Relaxed crystal structures

Th3TlC (Pm-3m), relaxed in r2SCAN+rVV10:
{"group": "Pm-3m", "cell": {"a": 5.073}, "sites": [["Th", "3c", 0, 0.5, 0.5], ["Tl", "1a", 0, 0, 0], ["C", "1b", 0.5, 0.5, 0.5]]}

CaNb2Ir2 (I4/mmm), relaxed in r2SCAN+rVV10:
{"group": "I4/mmm", "cell": {"a": 4.448, "c": 10.321}, "sites": [["Ca", "2a", 0, 0, 0], ["Nb", "4d", 0, 0.5, 0.25], ["Ir", "4e", 0, 0, 0.3751]]}

SrMg (Pm-3m), relaxed in r2SCAN+rVV10:
{"group": "Pm-3m", "cell": {"a": 4.18}, "sites": [["Sr", "1a", 0, 0, 0], ["Mg", "1b", 0.5, 0.5, 0.5]]}

TiZnGa2 (P4/mmm), relaxed in r2SCAN+rVV10:
{"group": "P4/mmm", "cell": {"a": 3.914, "c": 3.835}, "sites": [["Ti", "1a", 0, 0, 0], ["Zn", "1c", 0.5, 0.5, 0], ["Ga", "2e", 0, 0.5, 0.5]]}

VZnGa2 (P4/mmm), no spin, relaxed in r2SCAN+rVV10:
{"group": "P4/mmm", "cell": {"a": 3.854, "c": 3.74}, "sites": [["V", "1a", 0, 0, 0], ["Zn", "1c", 0.5, 0.5, 0], ["Ga", "2e", 0, 0.5, 0.5]]}

VZn2Ga (P4/mmm), no spin, relaxed in r2SCAN+rVV10:
{"group": "P4/mmm", "cell": {"a": 3.741, "c": 3.869}, "sites": [["V", "1a", 0, 0, 0], ["Ga", "1c", 0.5, 0.5, 0], ["Zn", "2e", 0, 0.5, 0.5]]}

Y3AlO (Pm-3m), relaxed in r2SCAN+rVV10:
{"group": "Pm-3m", "cell": {"a": 4.706}, "sites": [["Y", "3c", 0, 0.5, 0.5], ["Al", "1a", 0, 0, 0], ["O", "1b", 0.5, 0.5, 0.5]]}
